Relaxed structures: C2/c NdNbO4(010) on P42/nmc HfO2(100)

2 cells of NdNbO4(010) on 3 of HfO2(100), with [001] along [001]; the film is strained by +2.9% and −4.7% in the plane and +1.4% along its normal. The learned potential PET-MAD placed the film on the substrate, for up to three pairs of terminations. DFT then relaxed up to 6 Å on each side of the interface, with the rest of the substrate held and the rest of the film rigid, and the same atoms of each slab alone.

The interface (33 Hf, 16 Nb, 16 Nd and 130 O atoms), relaxed in r2SCAN+rVV10:
195
Lattice="0 5.1523 0 -10.6927 0 0 0 0 56" pbc="T T F"
O -8.911 0.911 7.069
O -5.347 0.911 7.069
O -1.782 0.911 7.069
O -8.912 3.343 7.134
O -5.348 3.343 7.134
O -1.783 3.343 7.134
Hf -7.129 2.046 7.409
Hf -3.565 2.046 7.409
Hf -0.001 2.046 7.409
Hf -8.91 4.676 8.674
Hf -5.346 4.676 8.674
Hf -1.782 4.676 8.674
O -10.692 0.693 8.921
O -7.127 0.693 8.921
O -3.563 0.693 8.921
O -7.129 3.313 8.968
O -3.565 3.313 8.968
O -0.001 3.313 8.968
O -8.912 4.135 10.734
O -5.348 4.135 10.734
O -1.784 4.135 10.734
O -8.91 1.568 10.89
O -5.346 1.568 10.89
O -1.782 1.568 10.89
Hf -10.691 2.522 10.9
Hf -7.126 2.522 10.9
Hf -3.562 2.522 10.9
Hf -8.911 0 12.573
Hf -5.346 0 12.573
Hf -1.782 0 12.573
O -7.128 1.038 12.573
O -3.564 1.038 12.573
O 0 1.038 12.573
O -7.128 3.615 12.573
O -3.564 3.615 12.573
O 0 3.615 12.573
O -8.911 1.538 14.356
O -5.346 1.538 14.356
O -1.782 1.538 14.356
Hf -7.128 2.576 14.356
Hf -3.564 2.576 14.356
Hf 0 2.576 14.356
O -8.911 4.114 14.356
O -5.346 4.114 14.356
O -1.782 4.114 14.356
Hf -8.911 0 16.138
Hf -5.346 0 16.138
Hf -1.782 0 16.138
O -7.128 1.038 16.138
O -3.564 1.038 16.138
O 0 1.038 16.138
O -7.128 3.615 16.138
O -3.564 3.615 16.138
O 0 3.615 16.138
O -8.911 1.538 17.92
O -5.346 1.538 17.92
O -1.782 1.538 17.92
Hf -7.128 2.576 17.92
Hf -3.564 2.576 17.92
Hf 0 2.576 17.92
O -8.911 4.114 17.92
O -5.346 4.114 17.92
O -1.782 4.114 17.92
Hf -8.911 0 19.702
Hf -5.346 0 19.702
Hf -1.782 0 19.702
O -7.128 1.038 19.702
O -3.564 1.038 19.702
O 0 1.038 19.702
O -7.128 3.615 19.702
O -3.564 3.615 19.702
O 0 3.615 19.702
O -8.938 1.653 21.386
Hf -7.105 2.494 21.413
Hf -3.54 2.519 21.412
O -5.319 1.495 21.453
O -1.742 1.576 21.514
Hf -0.008 2.645 21.486
O -5.376 4.068 21.456
O -1.663 4.196 21.528
O -9.066 4.222 21.568
O -3.482 3.573 23.127
O -7.157 0.947 23.157
O -7.197 3.549 23.199
O -3.545 0.986 23.262
Hf -5.318 5.01 23.313
O -10.584 0.872 23.506
O -0.126 3.474 23.522
Hf -8.853 4.908 23.497
Hf -1.804 5 23.49
Hf -6.973 2.409 24.84
Hf -3.642 2.406 24.845
O -5.307 3.713 24.857
O -5.393 1.176 24.98
Hf -10.464 2.196 25.11
O -8.59 1.122 25.246
O -1.758 1.445 25.163
O -8.803 3.677 25.23
O -2.497 4.125 25.253
O -0.501 3.451 26.773
O -6.693 3.005 26.9
O -10.363 1.049 27.006
O -3.909 1.965 26.951
Nd -8.203 4.96 27.288
Nd -2.352 5.112 27.259
Nb -5.308 2.512 28.115
Nb -0.023 2.435 28.247
O -6.587 1.083 28.707
O -9.198 3.454 28.746
O -4.093 3.969 28.714
O -1.423 1.383 29.028
O -6.49 3.748 29.449
O -1.175 3.964 29.356
O -9.489 0.956 29.497
O -4.235 1.326 29.506
Nb -5.371 5.109 30.234
Nb -0.086 5.125 30.439
Nd -7.988 2.453 30.604
Nd -2.728 2.615 30.625
O -9.929 3.812 31.434
O -4.577 3.908 31.448
O -6.172 1.151 31.45
O -0.864 1.198 31.573
O -8.788 1.165 32.474
O -3.442 1.165 32.474
O -7.298 3.927 32.47
O -1.951 3.927 32.47
Nd -5.372 2.543 33.331
Nd -0.026 2.543 33.331
Nb -8.044 5.12 33.658
Nb -2.697 5.12 33.658
O -6.772 1.097 34.533
O -1.426 1.097 34.533
O -9.318 3.991 34.532
O -3.971 3.991 34.532
O -9.318 1.416 35.134
O -3.972 1.416 35.134
O -6.771 3.673 35.135
O -1.425 3.673 35.135
Nb -8.044 2.544 36.009
Nb -2.698 2.544 36.009
Nd -5.371 5.121 36.337
Nd -0.025 5.121 36.337
O -7.298 1.35 37.195
O -1.952 1.35 37.195
O -8.788 3.743 37.194
O -3.441 3.743 37.194
O -9.971 1.351 38.193
O -4.624 1.351 38.193
O -6.115 3.741 38.196
O -0.768 3.741 38.196
Nd -8.045 5.119 39.053
Nd -2.699 5.119 39.053
Nb -5.371 2.543 39.381
Nb -0.024 2.543 39.381
O -6.645 1.415 40.255
O -1.298 1.415 40.255
O -9.446 3.674 40.255
O -4.099 3.674 40.255
O -9.444 1.097 40.857
O -4.098 1.097 40.857
O -6.645 3.993 40.857
O -1.299 3.993 40.857
Nb -5.371 5.12 41.731
Nb -0.025 5.12 41.731
Nd -8.044 2.545 42.06
Nd -2.698 2.545 42.06
O -6.115 1.167 42.916
O -0.768 1.167 42.916
O -9.971 3.926 42.917
O -4.625 3.926 42.917
O -8.811 1.221 44.037
O -3.465 1.221 44.037
O -7.277 3.871 44.032
O -1.93 3.871 44.032
Nd -5.371 2.545 44.869
Nd -0.025 2.545 44.869
Nb -8.044 5.12 45.159
Nb -2.697 5.12 45.159
O -6.708 0.976 46.032
O -1.362 0.976 46.032
O -9.38 4.112 46.033
O -4.033 4.112 46.033
O -9.323 1.459 46.788
O -3.977 1.459 46.788
O -6.764 3.63 46.783
O -1.418 3.63 46.783
Nb -8.045 2.547 47.681
Nb -2.698 2.547 47.681
Nd -5.373 5.122 47.911
Nd -0.027 5.122 47.911
O -7.037 1.482 48.769
O -1.69 1.482 48.769
O -9.041 3.623 48.768
O -3.695 3.623 48.768

The strained slab of C2/c NdNbO4(010) alone (16 Nb, 16 Nd and 64 O atoms), relaxed in r2SCAN+rVV10:
96
Lattice="0 5.1523 0 -10.6927 0 0 0 0 35.84" pbc="T T F"
O -9.711 1.449 6.972
O -4.363 1.45 6.972
O -6.38 3.64 6.972
O -1.036 3.638 6.972
Nd -8.046 5.121 7.863
Nd -2.699 5.121 7.863
Nb -5.372 2.545 8.028
Nb -0.027 2.544 8.028
O -6.681 1.476 8.924
O -1.334 1.475 8.926
O -9.41 3.613 8.925
O -4.064 3.614 8.926
O -9.395 0.969 9.701
O -4.049 0.97 9.7
O -6.696 4.119 9.7
O -1.349 4.118 9.7
Nb -5.373 5.121 10.592
Nb -0.027 5.121 10.591
Nd -8.046 2.545 10.803
Nd -2.7 2.545 10.803
O -6.169 1.248 11.673
O -0.823 1.247 11.673
O -9.921 3.844 11.674
O -4.575 3.845 11.675
O -8.79 1.166 12.7
O -3.443 1.166 12.7
O -7.299 3.929 12.697
O -1.953 3.929 12.697
Nd -5.374 2.545 13.557
Nd -0.028 2.545 13.557
Nb -8.046 5.121 13.884
Nb -2.699 5.121 13.884
O -6.774 1.099 14.759
O -1.428 1.099 14.759
O -9.319 3.993 14.759
O -3.973 3.993 14.759
O -9.32 1.418 15.361
O -3.974 1.418 15.361
O -6.773 3.675 15.361
O -1.427 3.675 15.361
Nb -8.046 2.546 16.235
Nb -2.7 2.546 16.235
Nd -5.373 5.122 16.563
Nd -0.027 5.122 16.563
O -7.3 1.351 17.421
O -1.954 1.351 17.421
O -8.79 3.744 17.42
O -3.443 3.744 17.42
O -9.973 1.353 18.419
O -4.626 1.353 18.419
O -6.117 3.742 18.423
O -0.77 3.742 18.423
Nd -8.047 5.121 19.28
Nd -2.701 5.121 19.28
Nb -5.373 2.545 19.607
Nb -0.026 2.545 19.607
O -6.646 1.417 20.481
O -1.3 1.417 20.481
O -9.447 3.675 20.482
O -4.101 3.675 20.482
O -9.446 1.099 21.084
O -4.1 1.099 21.084
O -6.647 3.994 21.083
O -1.301 3.994 21.083
Nb -5.373 5.122 21.958
Nb -0.027 5.122 21.958
Nd -8.046 2.546 22.286
Nd -2.7 2.546 22.286
O -6.117 1.168 23.143
O -0.77 1.168 23.143
O -9.973 3.928 23.144
O -4.627 3.928 23.144
O -8.813 1.222 24.263
O -3.466 1.222 24.263
O -7.279 3.872 24.258
O -1.932 3.872 24.258
Nd -5.373 2.546 25.095
Nd -0.027 2.546 25.095
Nb -8.046 5.121 25.385
Nb -2.699 5.121 25.385
O -6.71 0.978 26.259
O -1.364 0.978 26.259
O -9.381 4.114 26.259
O -4.035 4.114 26.259
O -9.325 1.461 27.015
O -3.978 1.461 27.015
O -6.766 3.631 27.009
O -1.419 3.631 27.009
Nb -8.047 2.549 27.908
Nb -2.7 2.549 27.908
Nd -5.375 5.123 28.137
Nd -0.029 5.123 28.137
O -7.038 1.484 28.996
O -1.692 1.484 28.996
O -9.043 3.625 28.994
O -3.697 3.625 28.994
